Relaxed structures from a DFT study of the fcc Cu(111) / MnP-type PdSi(010) junction

They can include metastable forms and reference structures, such as a clean host or a free molecule. Learned potentials proposed many of the starting structures, and made any amorphous part.

The stack (Cu120Pd56Si56), relaxed in r2SCAN under constraints:
232
Lattice="11.0936 0 0 -5.4018 12.1586 0 0 0 34" pbc="T T F"
Cu 9.615 0.1 6.5
Cu 5.23 0.607 6.5
Cu 0.845 1.113 6.5
Cu 7.553 1.62 6.5
Cu 3.168 2.127 6.5
Cu 9.876 2.633 6.5
Cu 5.491 3.14 6.5
Cu 1.106 3.646 6.5
Cu 7.814 4.153 6.5
Cu 3.429 4.66 6.5
Cu -0.956 5.166 6.5
Cu 5.752 5.673 6.5
Cu 1.367 6.179 6.5
Cu 8.076 6.686 6.5
Cu 3.69 7.193 6.5
Cu -0.695 7.699 6.5
Cu 6.014 8.206 6.5
Cu 1.629 8.712 6.5
Cu -2.757 9.219 6.5
Cu 3.952 9.726 6.5
Cu -0.433 10.232 6.5
Cu 6.275 10.739 6.5
Cu 1.89 11.246 6.5
Cu -2.495 11.752 6.5
Cu 8.157 0.283 8.553
Cu 3.771 0.789 8.553
Cu 10.48 1.296 8.553
Cu 6.095 1.803 8.553
Cu 1.709 2.309 8.553
Cu 8.418 2.816 8.553
Cu 4.033 3.322 8.553
Cu -0.352 3.829 8.553
Cu 6.356 4.336 8.553
Cu 1.971 4.842 8.553
Cu 8.679 5.349 8.553
Cu 4.294 5.855 8.553
Cu -0.091 6.362 8.553
Cu 6.617 6.869 8.553
Cu 2.232 7.375 8.553
Cu -2.153 7.882 8.553
Cu 4.555 8.388 8.553
Cu 0.17 8.895 8.553
Cu 6.879 9.402 8.553
Cu 2.493 9.908 8.553
Cu -1.892 10.415 8.553
Cu 4.817 10.922 8.553
Cu 0.432 11.428 8.553
Cu -3.954 11.935 8.553
Cu 6.702 0.459 10.586
Cu 2.306 0.965 10.589
Cu 9.046 1.468 10.601
Cu 4.62 1.985 10.569
Cu 0.258 2.494 10.601
Cu 6.973 2.992 10.573
Cu 2.558 3.51 10.578
Cu 9.303 4.014 10.589
Cu 4.911 4.531 10.552
Cu 0.515 5.031 10.597
Cu 7.24 5.544 10.573
Cu 2.836 6.067 10.576
Cu -1.545 6.551 10.606
Cu 5.152 7.078 10.61
Cu 0.767 7.569 10.603
Cu 7.475 8.068 10.634
Cu 3.094 8.585 10.611
Cu -1.302 9.072 10.619
Cu 5.426 9.587 10.633
Cu 1.029 10.086 10.603
Cu -3.356 10.584 10.623
Cu 3.361 11.106 10.618
Cu -1.036 11.595 10.582
Cu 5.687 12.104 10.628
Cu 3.457 4.71 12.538
Cu 5.215 0.658 12.578
Cu 7.591 1.64 12.611
Cu 3.131 2.196 12.619
Cu 5.493 3.184 12.561
Cu 7.844 4.188 12.588
Cu 5.81 5.724 12.572
Cu 1.393 6.238 12.626
Cu -2.496 11.812 12.635
Cu 9.625 0.122 12.705
Cu 0.847 1.188 12.651
Cu -1.188 2.692 12.652
Cu 1.091 3.704 12.681
Cu -0.933 5.213 12.661
Cu -2.975 6.74 12.678
Cu 3.682 7.271 12.686
Cu -0.685 7.754 12.682
Cu 6.013 8.259 12.74
Cu 1.634 8.747 12.673
Cu -2.761 9.243 12.723
Cu 3.974 9.761 12.682
Cu -0.435 10.271 12.66
Cu 6.308 10.761 12.734
Cu 1.878 11.289 12.655
Cu 6.12 1.881 14.549
Cu 4.388 5.862 14.512
Cu 3.77 0.937 14.629
Cu 8.422 2.823 14.642
Cu 4.075 3.364 14.601
Cu 6.369 4.325 14.58
Cu 2.09 4.888 14.581
Cu 10.438 1.367 14.7
Cu 8.657 5.35 14.669
Cu -0.03 6.383 14.671
Cu 6.679 6.863 14.69
Cu 2.477 9.956 14.663
Cu -1.931 10.522 14.678
Cu 0.359 11.539 14.657
Cu -3.939 12.107 14.673
Cu 8.122 0.317 14.759
Cu 0.208 8.995 14.773
Cu 4.878 10.886 14.757
Cu 1.692 2.454 14.871
Cu -0.378 3.919 14.875
Cu 2.241 7.385 14.861
Cu -2.062 7.93 14.882
Cu 4.526 8.392 14.906
Cu 6.905 9.345 14.976
Si 5.93 1.278 16.706
Si 0.522 1.377 16.704
Si 3.097 3.687 16.666
Si 8.745 3.775 16.703
Si 0.447 7.617 16.69
Si 5.942 7.671 16.737
Si -2.352 9.54 16.725
Si 3.498 9.729 16.719
Pd 1.293 5.298 16.946
Pd 6.883 5.34 16.918
Pd -1.423 6.046 16.948
Pd 1.541 11.189 16.93
Pd -1.338 11.884 16.911
Pd 4.288 12.076 16.949
Pd 4.087 6.009 16.961
Pd -4.099 11.206 17.018
Si 7.893 0.616 18.436
Pd 4.213 2.19 18.416
Pd 6.981 2.896 18.423
Si 5.146 4.482 18.418
Si 2.373 0.594 18.464
Pd 9.748 2.245 18.473
Pd 1.438 2.892 18.459
Si -0.414 4.502 18.476
Si 2.395 6.683 18.531
Si 7.963 6.685 18.543
Pd 1.527 8.935 18.549
Si -0.266 10.552 18.508
Si 5.223 10.565 18.543
Pd -1.262 8.301 18.554
Pd 4.269 8.287 18.571
Pd 7.05 8.937 18.59
Si 0.405 1.506 20.215
Si 5.96 1.511 20.193
Si 3.222 3.586 20.194
Si 8.745 3.601 20.218
Pd 1.396 5.202 20.237
Pd 6.937 5.201 20.237
Pd 4.174 5.917 20.226
Pd -4.069 11.331 20.241
Pd 1.477 11.33 20.226
Pd -1.28 12.046 20.221
Pd 4.25 12.055 20.238
Pd -1.369 5.939 20.253
Si 0.49 7.54 20.262
Si 6.024 7.519 20.277
Si -2.247 9.724 20.263
Si 3.281 9.722 20.267
Si 2.348 0.577 21.968
Si 7.885 0.58 21.969
Pd 4.19 2.187 21.974
Pd 9.733 2.19 21.979
Pd 1.424 2.9 21.984
Pd 6.966 2.901 21.978
Si -0.387 4.511 21.975
Si 5.152 4.51 21.968
Si 2.415 6.637 21.965
Si 7.959 6.642 21.969
Pd -1.287 8.267 21.995
Pd 4.257 8.261 21.987
Pd 1.494 8.986 21.992
Pd 7.039 8.985 21.988
Si -0.309 10.611 21.963
Si 5.233 10.61 21.966
Si 0.4 1.48 23.714
Si 5.946 1.48 23.714
Si 3.204 3.615 23.714
Si 8.751 3.615 23.714
Pd 1.402 5.226 23.714
Pd 6.949 5.226 23.714
Pd -1.364 5.949 23.714
Pd 4.182 5.949 23.714
Si 0.472 7.56 23.714
Si 6.019 7.56 23.714
Si -2.27 9.694 23.714
Si 3.276 9.694 23.714
Pd -4.073 11.306 23.714
Pd 1.474 11.306 23.714
Pd -1.292 12.028 23.714
Pd 4.255 12.028 23.714
Si 2.339 0.572 25.458
Si 7.886 0.572 25.458
Pd 4.176 2.183 25.458
Pd 9.723 2.183 25.458
Pd 1.41 2.906 25.458
Pd 6.956 2.906 25.458
Si -0.392 4.517 25.458
Si 5.154 4.517 25.458
Si 2.412 6.652 25.458
Si 7.959 6.652 25.458
Pd -1.298 8.262 25.458
Pd 4.248 8.262 25.458
Pd 1.482 8.985 25.458
Pd 7.029 8.985 25.458
Si -0.32 10.597 25.458
Si 5.227 10.597 25.458
Si 0.4 1.48 27.202
Si 5.946 1.48 27.202
Si 3.204 3.615 27.202
Si 8.751 3.615 27.202
Pd 1.402 5.226 27.202
Pd 6.949 5.226 27.202
Pd -1.364 5.949 27.202
Pd 4.182 5.949 27.202
Si 0.472 7.56 27.202
Si 6.019 7.56 27.202
Si -2.27 9.694 27.202
Si 3.276 9.694 27.202
Pd -4.073 11.306 27.202
Pd 1.474 11.306 27.202
Pd -1.292 12.028 27.202
Pd 4.255 12.028 27.202

The stack (Cu120Pd56Si56), relaxed in r2SCAN under constraints:
232
Lattice="11.0936 0 0 -5.4018 12.1586 0 0 0 34" pbc="T T F"
Cu 9.615 0.1 6.5
Cu 5.23 0.607 6.5
Cu 0.845 1.113 6.5
Cu 7.553 1.62 6.5
Cu 3.168 2.127 6.5
Cu 9.876 2.633 6.5
Cu 5.491 3.14 6.5
Cu 1.106 3.646 6.5
Cu 7.814 4.153 6.5
Cu 3.429 4.66 6.5
Cu -0.956 5.166 6.5
Cu 5.752 5.673 6.5
Cu 1.367 6.179 6.5
Cu 8.076 6.686 6.5
Cu 3.69 7.193 6.5
Cu -0.695 7.699 6.5
Cu 6.014 8.206 6.5
Cu 1.629 8.712 6.5
Cu -2.757 9.219 6.5
Cu 3.952 9.726 6.5
Cu -0.433 10.232 6.5
Cu 6.275 10.739 6.5
Cu 1.89 11.246 6.5
Cu -2.495 11.752 6.5
Cu 8.157 0.283 8.553
Cu 3.771 0.789 8.553
Cu 10.48 1.296 8.553
Cu 6.095 1.803 8.553
Cu 1.709 2.309 8.553
Cu 8.418 2.816 8.553
Cu 4.033 3.322 8.553
Cu -0.352 3.829 8.553
Cu 6.356 4.336 8.553
Cu 1.971 4.842 8.553
Cu 8.679 5.349 8.553
Cu 4.294 5.855 8.553
Cu -0.091 6.362 8.553
Cu 6.617 6.869 8.553
Cu 2.232 7.375 8.553
Cu -2.153 7.882 8.553
Cu 4.555 8.388 8.553
Cu 0.17 8.895 8.553
Cu 6.879 9.402 8.553
Cu 2.493 9.908 8.553
Cu -1.892 10.415 8.553
Cu 4.817 10.922 8.553
Cu 0.432 11.428 8.553
Cu -3.954 11.935 8.553
Cu 6.686 0.471 10.605
Cu 2.301 0.972 10.637
Cu 9.012 1.489 10.608
Cu 4.617 1.975 10.621
Cu 0.253 2.492 10.634
Cu 6.945 2.99 10.602
Cu 2.564 3.489 10.629
Cu 9.278 4.011 10.617
Cu 4.882 4.499 10.586
Cu 0.513 5.009 10.632
Cu 7.216 5.522 10.585
Cu 2.826 6.028 10.597
Cu -1.532 6.531 10.601
Cu 5.135 7.048 10.571
Cu 0.779 7.556 10.605
Cu 7.487 8.054 10.572
Cu 3.076 8.572 10.585
Cu -1.273 9.075 10.588
Cu 5.427 9.595 10.554
Cu 1.034 10.092 10.599
Cu -3.335 10.607 10.573
Cu 3.353 11.128 10.578
Cu -1.027 11.614 10.608
Cu 5.669 12.142 10.609
Cu 3.971 9.775 12.549
Cu 5.723 5.722 12.581
Cu 8.098 6.699 12.611
Cu 3.644 7.258 12.634
Cu 5.999 8.245 12.564
Cu -2.737 9.242 12.582
Cu -4.768 10.787 12.57
Cu 1.902 11.297 12.632
Cu 9.59 0.173 12.681
Cu 5.23 0.653 12.688
Cu 0.83 1.157 12.743
Cu 7.545 1.651 12.67
Cu 3.151 2.139 12.729
Cu 9.887 2.664 12.679
Cu 5.474 3.17 12.665
Cu 1.129 3.663 12.74
Cu 7.783 4.192 12.651
Cu 3.423 4.715 12.652
Cu -0.963 5.178 12.703
Cu 1.362 6.244 12.663
Cu -0.672 7.746 12.65
Cu 1.606 8.764 12.693
Cu -0.423 10.266 12.66
Cu -2.46 11.797 12.682
Cu 4.912 10.939 14.516
Cu 6.628 6.945 14.557
Cu -2.159 7.873 14.633
Cu 4.582 8.438 14.624
Cu 6.879 9.382 14.567
Cu 2.607 9.956 14.597
Cu 8.384 2.866 14.654
Cu 3.974 3.405 14.689
Cu 6.252 4.443 14.656
Cu 1.98 5.001 14.691
Cu 4.282 6.008 14.658
Cu -0.156 6.409 14.699
Cu -1.935 10.393 14.664
Cu 0.464 11.427 14.676
Cu -3.894 11.92 14.699
Cu 6.119 1.894 14.783
Cu -0.306 3.787 14.758
Cu 8.614 5.371 14.759
Cu 8.135 0.29 14.859
Cu 3.85 0.823 14.898
Cu 10.419 1.297 14.894
Cu 2.188 7.508 14.891
Cu 0.124 8.966 14.873
Cu 1.707 2.233 14.974
Si 0.679 0.519 16.734
Si 6.289 0.485 16.691
Si 3.498 2.411 16.734
Si 9.355 2.593 16.722
Si 6.359 6.294 16.695
Si 0.98 6.398 16.713
Si 3.53 8.689 16.676
Si -1.907 8.8 16.71
Pd 7.389 4.045 16.931
Pd 4.503 4.746 16.925
Pd 1.73 10.309 16.945
Pd -3.771 10.36 16.923
Pd 1.745 4.069 17.024
Pd -0.955 4.941 16.952
Pd 4.518 11.006 16.958
Pd -0.979 11.07 16.952
Si 8.336 5.631 18.435
Pd 4.652 7.208 18.426
Pd 7.42 7.909 18.42
Si 5.59 9.499 18.426
Pd 7.37 1.789 18.55
Si -0.027 3.423 18.546
Si 5.581 3.41 18.512
Si 2.813 5.61 18.478
Pd -0.907 7.266 18.479
Pd 1.875 7.909 18.472
Si 0.026 9.523 18.48
Si -2.687 11.702 18.548
Si 2.834 11.693 18.533
Pd 10.109 1.14 18.568
Pd 4.579 1.162 18.563
Pd 1.795 1.793 18.588
Pd 1.774 4.186 20.249
Pd 7.322 4.186 20.226
Pd -1.001 4.91 20.242
Pd 4.565 4.902 20.226
Si 0.841 6.522 20.223
Si 6.402 6.527 20.195
Si -1.911 8.616 20.223
Si 3.662 8.604 20.203
Pd -3.715 10.218 20.241
Pd 1.837 10.219 20.245
Pd 4.615 10.934 20.231
Si 0.771 0.38 20.279
Si 6.332 0.399 20.266
Si 3.592 2.58 20.269
Si 9.122 2.575 20.268
Pd -0.928 10.956 20.259
Pd 4.554 1.126 22
Pd 10.099 1.12 21.993
Pd 1.786 1.841 21.994
Pd 7.336 1.843 21.997
Si -0.018 3.467 21.97
Si 5.536 3.469 21.967
Si 2.791 5.593 21.973
Si 8.326 5.595 21.972
Pd -0.922 7.206 21.984
Pd 4.63 7.205 21.979
Pd 1.863 7.915 21.99
Pd 7.405 7.916 21.982
Si 0.053 9.526 21.98
Si 5.595 9.527 21.972
Si -2.694 11.658 21.974
Si 2.857 11.654 21.97
Si 0.768 0.417 23.719
Si 6.315 0.417 23.719
Si 3.572 2.552 23.719
Si 9.119 2.552 23.719
Pd 1.77 4.163 23.719
Pd 7.317 4.163 23.719
Pd -0.996 4.886 23.719
Pd 4.551 4.886 23.719
Si 0.841 6.497 23.719
Si 6.388 6.497 23.719
Si -1.902 8.631 23.719
Si 3.645 8.631 23.719
Pd -3.704 10.243 23.719
Pd 1.843 10.243 23.719
Pd -0.923 10.965 23.719
Pd 4.623 10.965 23.719
Pd 4.544 1.12 25.463
Pd 10.091 1.12 25.463
Pd 1.778 1.843 25.463
Pd 7.325 1.843 25.463
Si -0.024 3.454 25.463
Si 5.523 3.454 25.463
Si 2.78 5.589 25.463
Si 8.327 5.589 25.463
Pd -0.93 7.2 25.463
Pd 4.617 7.2 25.463
Pd 1.851 7.922 25.463
Pd 7.398 7.922 25.463
Si 0.049 9.534 25.463
Si 5.595 9.534 25.463
Si -2.694 11.668 25.463
Si 2.853 11.668 25.463
Si 0.768 0.417 27.207
Si 6.315 0.417 27.207
Si 3.572 2.552 27.207
Si 9.119 2.552 27.207
Pd 1.77 4.163 27.207
Pd 7.317 4.163 27.207
Pd -0.996 4.886 27.207
Pd 4.551 4.886 27.207
Si 0.841 6.497 27.207
Si 6.388 6.497 27.207
Si -1.902 8.631 27.207
Si 3.645 8.631 27.207
Pd -3.704 10.243 27.207
Pd 1.843 10.243 27.207
Pd -0.923 10.965 27.207
Pd 4.623 10.965 27.207

The stack (Cu120Pd56Si56), relaxed in r2SCAN under constraints:
232
Lattice="11.0936 0 0 -5.4018 12.1586 0 0 0 34" pbc="T T F"
Cu 9.615 0.1 6.5
Cu 5.23 0.607 6.5
Cu 0.845 1.113 6.5
Cu 7.553 1.62 6.5
Cu 3.168 2.127 6.5
Cu 9.876 2.633 6.5
Cu 5.491 3.14 6.5
Cu 1.106 3.646 6.5
Cu 7.814 4.153 6.5
Cu 3.429 4.66 6.5
Cu -0.956 5.166 6.5
Cu 5.752 5.673 6.5
Cu 1.367 6.179 6.5
Cu 8.076 6.686 6.5
Cu 3.69 7.193 6.5
Cu -0.695 7.699 6.5
Cu 6.014 8.206 6.5
Cu 1.629 8.712 6.5
Cu -2.757 9.219 6.5
Cu 3.952 9.726 6.5
Cu -0.433 10.232 6.5
Cu 6.275 10.739 6.5
Cu 1.89 11.246 6.5
Cu -2.495 11.752 6.5
Cu 8.157 0.283 8.553
Cu 3.771 0.789 8.553
Cu 10.48 1.296 8.553
Cu 6.095 1.803 8.553
Cu 1.709 2.309 8.553
Cu 8.418 2.816 8.553
Cu 4.033 3.322 8.553
Cu -0.352 3.829 8.553
Cu 6.356 4.336 8.553
Cu 1.971 4.842 8.553
Cu 8.679 5.349 8.553
Cu 4.294 5.855 8.553
Cu -0.091 6.362 8.553
Cu 6.617 6.869 8.553
Cu 2.232 7.375 8.553
Cu -2.153 7.882 8.553
Cu 4.555 8.388 8.553
Cu 0.17 8.895 8.553
Cu 6.879 9.402 8.553
Cu 2.493 9.908 8.553
Cu -1.892 10.415 8.553
Cu 4.817 10.922 8.553
Cu 0.432 11.428 8.553
Cu -3.954 11.935 8.553
Cu 6.695 0.457 10.584
Cu 2.306 0.962 10.6
Cu 9.04 1.466 10.599
Cu 4.614 1.984 10.573
Cu 0.261 2.49 10.606
Cu 6.964 2.99 10.572
Cu 2.556 3.507 10.588
Cu 9.301 4.009 10.586
Cu 4.905 4.53 10.555
Cu 0.514 5.027 10.601
Cu 7.237 5.542 10.572
Cu 2.832 6.062 10.581
Cu -1.548 6.549 10.609
Cu 5.148 7.076 10.611
Cu 0.764 7.563 10.608
Cu 7.471 8.066 10.638
Cu 3.09 8.581 10.609
Cu -1.305 9.067 10.623
Cu 5.425 9.586 10.632
Cu 1.023 10.082 10.601
Cu -3.356 10.583 10.63
Cu 3.355 11.104 10.614
Cu -1.04 11.592 10.587
Cu 5.684 12.104 10.632
Cu 5.204 0.661 12.581
Cu 7.577 1.636 12.608
Cu 3.126 2.195 12.641
Cu -1.189 2.679 12.646
Cu 5.478 3.182 12.567
Cu 7.837 4.176 12.578
Cu 3.452 4.711 12.555
Cu 5.807 5.722 12.571
Cu 1.385 6.231 12.638
Cu 1.86 11.286 12.647
Cu 9.609 0.113 12.699
Cu 0.846 1.177 12.667
Cu 1.089 3.702 12.697
Cu -0.941 5.201 12.657
Cu -2.979 6.731 12.684
Cu 3.67 7.265 12.685
Cu -0.689 7.746 12.694
Cu 6.003 8.249 12.745
Cu 1.626 8.745 12.672
Cu -2.768 9.232 12.729
Cu 3.968 9.759 12.674
Cu -0.446 10.262 12.666
Cu 6.304 10.757 12.738
Cu -2.495 11.808 12.657
Cu 4.401 5.876 14.523
Cu 6.111 1.883 14.56
Cu 8.422 2.804 14.626
Cu 4.063 3.376 14.637
Cu 6.366 4.315 14.566
Cu 2.091 4.892 14.608
Cu 2.468 9.969 14.649
Cu 3.767 0.943 14.666
Cu 10.418 1.337 14.694
Cu 8.643 5.323 14.658
Cu -0.056 6.355 14.679
Cu 6.688 6.852 14.705
Cu -1.947 10.488 14.692
Cu 0.328 11.539 14.654
Cu -3.935 12.089 14.699
Cu 8.092 0.306 14.753
Cu 0.203 8.99 14.79
Cu 4.871 10.883 14.754
Cu 1.665 2.434 14.893
Cu -0.391 3.896 14.869
Cu 2.214 7.387 14.866
Cu -2.065 7.912 14.906
Cu 4.496 8.394 14.887
Cu 6.876 9.32 14.97
Si 5.8 1.21 16.688
Si 0.432 1.311 16.714
Si 2.975 3.605 16.681
Si 8.626 3.716 16.71
Si 0.324 7.567 16.69
Si 5.812 7.591 16.731
Si -2.451 9.493 16.737
Si 3.396 9.657 16.726
Pd 1.174 5.228 16.947
Pd 6.764 5.279 16.928
Pd 1.433 11.116 16.929
Pd -1.454 11.824 16.928
Pd 4.185 12.012 16.948
Pd 3.96 5.917 16.959
Pd -1.534 5.985 16.956
Pd -4.21 11.142 17.024
Si 7.782 0.544 18.432
Pd 4.096 2.124 18.43
Pd 6.864 2.823 18.418
Si 5.034 4.414 18.43
Si 2.258 0.524 18.483
Pd 9.63 2.179 18.478
Pd 1.318 2.823 18.474
Si -0.53 4.437 18.481
Si 2.28 6.605 18.539
Pd 1.414 8.861 18.548
Si -0.374 10.484 18.512
Si 5.11 10.496 18.546
Si 7.853 6.617 18.551
Pd -1.378 8.236 18.567
Pd 4.153 8.21 18.571
Pd 6.931 8.865 18.587
Si 0.282 1.436 20.224
Si 5.846 1.441 20.194
Si 3.105 3.518 20.205
Si 8.626 3.528 20.222
Pd 1.28 5.132 20.247
Pd 6.823 5.132 20.242
Pd 4.06 5.849 20.235
Pd 1.364 11.259 20.225
Pd -1.393 11.975 20.227
Pd 4.135 11.982 20.244
Pd -1.484 5.869 20.26
Si 0.374 7.471 20.267
Si 5.907 7.453 20.28
Si 3.164 9.647 20.269
Si -2.368 9.652 20.271
Pd -4.184 11.258 20.251
Si 2.234 0.506 21.974
Si 7.768 0.507 21.972
Pd 4.072 2.119 21.982
Pd 9.614 2.12 21.986
Pd 1.305 2.827 21.993
Pd 6.848 2.828 21.984
Si -0.504 4.44 21.982
Si 5.039 4.44 21.974
Si 2.3 6.568 21.972
Si 7.843 6.571 21.975
Pd -1.405 8.198 22.002
Pd 4.139 8.193 21.995
Pd 1.376 8.914 21.999
Pd 6.92 8.913 21.997
Si -0.422 10.542 21.968
Si 5.117 10.539 21.972
Si 0.282 1.41 23.721
Si 5.829 1.41 23.721
Si 3.087 3.544 23.721
Si 8.633 3.544 23.721
Pd 1.284 5.156 23.721
Pd 6.831 5.156 23.721
Pd -1.482 5.878 23.721
Pd 4.065 5.878 23.721
Si 0.355 7.489 23.721
Si 5.902 7.489 23.721
Si -2.388 9.623 23.721
Si 3.159 9.623 23.721
Pd -4.19 11.235 23.721
Pd 1.357 11.235 23.721
Pd -1.409 11.957 23.721
Pd 4.138 11.957 23.721
Si 2.222 0.502 25.465
Si 7.769 0.502 25.465
Pd 4.059 2.113 25.465
Pd 9.605 2.113 25.465
Pd 1.292 2.835 25.465
Pd 6.839 2.835 25.465
Si -0.51 4.447 25.465
Si 5.037 4.447 25.465
Si 2.294 6.581 25.465
Si 7.841 6.581 25.465
Pd -1.416 8.192 25.465
Pd 4.131 8.192 25.465
Pd 1.365 8.914 25.465
Pd 6.912 8.914 25.465
Si -0.437 10.526 25.465
Si 5.11 10.526 25.465
Si 0.282 1.41 27.209
Si 5.829 1.41 27.209
Si 3.087 3.544 27.209
Si 8.633 3.544 27.209
Pd 1.284 5.156 27.209
Pd 6.831 5.156 27.209
Pd -1.482 5.878 27.209
Pd 4.065 5.878 27.209
Si 0.355 7.489 27.209
Si 5.902 7.489 27.209
Si -2.388 9.623 27.209
Si 3.159 9.623 27.209
Pd -4.19 11.235 27.209
Pd 1.357 11.235 27.209
Pd -1.409 11.957 27.209
Pd 4.138 11.957 27.209
